Relaxed structures: YMnSi

One point defect at a time was put into YMnSi: Mn vacancy; Si-on-Mn antisite; Mn interstitial. The perfect cell has 24 atoms. Its lattice was held, and the atoms relaxed.

YMnSi (Pnma), spin-polarized, relaxed in r2SCAN:
{"group": "Pnma", "cell": {"a": 6.985, "b": 4.122, "c": 8.001}, "sites": [["Mn", "4c", 0.1446, 0.25, 0.5619], ["Si", "4c", 0.2205, 0.75, 0.3864], ["Y", "4c", 0.0181, 0.25, 0.1837]]}

YMnSi (Pnma), spin-polarized, relaxed in PBEsol:
{"group": "Pnma", "cell": {"a": 6.882, "b": 4.06, "c": 7.57}, "sites": [["Mn", "4c", 0.1453, 0.25, 0.5628], ["Si", "4c", 0.2102, 0.75, 0.3904], ["Y", "4c", 0.0091, 0.25, 0.1865]]}

A neutral Mn vacancy in YMnSi (Pnma), 24-atom cell, spin-polarized, relaxed in r2SCAN:
23
Lattice="-6.9848 4.1224 0 6.9848 4.1224 0 0 -4.1224 -8.0009" pbc="T T T"
Mn 4.472 1.031 -7.512
Si -5.15 1.031 -7.16
Si 1.935 1.031 -7.059
Y -0.134 -1.02 -6.505
Y -0.134 3.081 -6.505
Y -3.584 2.983 -5.552
Y 3.401 3.201 -5.552
Si 5.382 1.031 -4.911
Si -1.425 1.031 -4.705
Mn 1.024 5.153 -4.555
Mn 1.102 1.031 -4.523
Mn -1.021 -1.095 -3.466
Mn -1.021 3.156 -3.466
Si -5.428 3.08 -3.127
Si 1.557 3.103 -3.127
Y -3.374 1.031 -2.545
Y 3.621 1.031 -2.402
Y 0.109 1.031 -1.539
Y 0.135 5.153 -1.475
Si -1.944 3.055 -0.891
Si 5.041 3.129 -0.891
Mn -4.536 3.053 -0.522
Mn 2.448 3.13 -0.522

A neutral Mn vacancy in YMnSi (Pnma), 24-atom cell, spin-polarized, relaxed in PBEsol:
23
Lattice="-6.8824 4.0598 0 6.8824 4.0598 0 0 -4.0598 -7.5703" pbc="T T T"
Mn 4.404 1.015 -7.083
Si -4.981 1.015 -6.835
Si 1.974 1.015 -6.684
Y -0.061 -1.026 -6.123
Y -0.061 3.056 -6.123
Y -3.445 2.947 -5.293
Y 3.437 3.143 -5.293
Si 5.387 1.015 -4.602
Si -1.298 1.015 -4.37
Mn 1.112 1.015 -4.289
Mn 1.025 5.075 -4.338
Mn -1.024 -1.086 -3.24
Mn -1.024 3.116 -3.24
Si -5.419 3.036 -3.017
Si 1.463 3.054 -3.017
Y -3.383 1.015 -2.426
Y 3.507 1.015 -2.239
Y 0.038 1.015 -1.468
Y 0.089 5.075 -1.413
Si -2.019 2.969 -0.807
Si 4.863 3.12 -0.807
Mn -4.512 2.978 -0.52
Mn 2.37 3.111 -0.52

A neutral Si-on-Mn antisite in YMnSi (Pnma), 24-atom cell, spin-polarized, relaxed in r2SCAN:
24
Lattice="-6.9848 4.1224 0 6.9848 4.1224 0 0 -4.1224 -8.0009" pbc="T T T"
Si -2.505 1.031 -7.681
Mn 4.501 1.031 -7.507
Si -5.088 1.031 -7.089
Si 1.967 1.031 -7.049
Y -0.143 -0.966 -6.519
Y -0.143 3.027 -6.519
Y -3.584 3.011 -5.477
Y 3.401 3.172 -5.477
Si 5.434 1.031 -4.983
Si -1.417 1.031 -4.604
Mn 1.087 1.031 -4.51
Mn 1.016 5.153 -4.527
Mn -1.02 -1.123 -3.473
Mn -1.02 3.184 -3.473
Si -5.448 3.085 -3.105
Si 1.537 3.099 -3.105
Y 3.602 1.031 -2.572
Y -3.403 1.031 -2.537
Y 0.119 1.031 -1.492
Y 0.146 5.153 -1.441
Si -1.975 3.072 -0.934
Si 5.01 3.111 -0.934
Mn -4.528 3.094 -0.5
Mn 2.456 3.089 -0.5

A neutral Si-on-Mn antisite in YMnSi (Pnma), 24-atom cell, spin-polarized, relaxed in PBEsol:
24
Lattice="-6.8824 4.0598 0 6.8824 4.0598 0 0 -4.0598 -7.5703" pbc="T T T"
Si -2.49 1.015 -7.218
Mn 4.434 1.015 -7.106
Si -4.977 1.015 -6.676
Si 1.995 1.015 -6.692
Y -0.064 -0.98 -6.137
Y -0.065 3.009 -6.137
Y -3.472 3.007 -5.194
Y 3.41 3.083 -5.194
Si 5.44 1.015 -4.666
Si -1.342 1.015 -4.34
Mn 1.048 1.015 -4.268
Mn 1.008 5.075 -4.289
Mn -1.014 -1.088 -3.279
Mn -1.014 3.118 -3.279
Si -5.448 3.045 -2.991
Si 1.434 3.045 -2.991
Y -3.427 1.015 -2.395
Y 3.495 1.015 -2.435
Y 0.065 1.015 -1.419
Y 0.09 5.075 -1.408
Si -1.989 2.983 -0.89
Si 4.893 3.106 -0.89
Mn 2.436 3.038 -0.473
Mn -4.447 3.052 -0.473

A neutral Mn interstitial in YMnSi (Pnma), 24-atom cell, spin-polarized, relaxed in r2SCAN:
25
Lattice="-6.9848 4.1224 0 6.9848 4.1224 0 0 -4.1224 -8.0009" pbc="T T T"
Mn -2.542 0.976 -7.443
Mn 4.443 1.085 -7.443
Si -5.087 1.028 -7.134
Si 1.898 1.033 -7.134
Y -0.177 -1.031 -6.757
Y -0.163 3.092 -6.512
Y -3.715 3.092 -5.462
Y 3.291 3.092 -5.522
Si -1.594 0.99 -4.843
Si 5.391 1.071 -4.843
Mn 0.994 1.048 -4.498
Mn 0.994 5.135 -4.498
Mn -0.32 -1.031 -4.132
Mn -1.092 3.092 -3.501
Si 1.515 3.092 -3.073
Mn 4.838 3.092 -3.079
Si -5.35 3.092 -2.971
Y 3.448 0.932 -2.408
Y -3.537 1.129 -2.408
Y -0.024 0.94 -1.526
Y -0.024 5.244 -1.526
Si -2.062 3.092 -0.9
Si 4.889 3.092 -0.641
Mn -4.64 3.092 -0.463
Mn 2.346 3.092 -0.531

A neutral Mn interstitial in YMnSi (Pnma), 24-atom cell, spin-polarized, relaxed in PBEsol (doubtful):
25
Lattice="-6.8824 4.0598 0 6.8824 4.0598 0 0 -4.0598 -7.5703" pbc="T T T"
Mn -2.527 0.962 -7.006
Mn 4.355 1.068 -7.006
Si -4.984 1.006 -6.77
Si 1.898 1.024 -6.77
Y -0.159 -1.015 -6.441
Y -0.135 3.045 -6.094
Y -3.603 3.045 -5.194
Y 3.274 3.045 -5.222
Si -1.534 0.964 -4.549
Si 5.348 1.066 -4.549
Mn 0.973 0.975 -4.287
Mn 0.973 5.115 -4.287
Mn -0.216 -1.015 -3.906
Mn -1.119 3.045 -3.278
Si 1.341 3.045 -2.958
Mn 5.006 3.045 -2.949
Si -5.21 3.045 -2.743
Y -3.508 0.972 -2.283
Y 3.374 1.058 -2.283
Y -0.095 0.907 -1.503
Y -0.095 5.183 -1.503
Si -2.161 3.045 -0.842
Si 4.724 3.045 -0.566
Mn 2.296 3.045 -0.486
Mn -4.551 3.045 -0.432
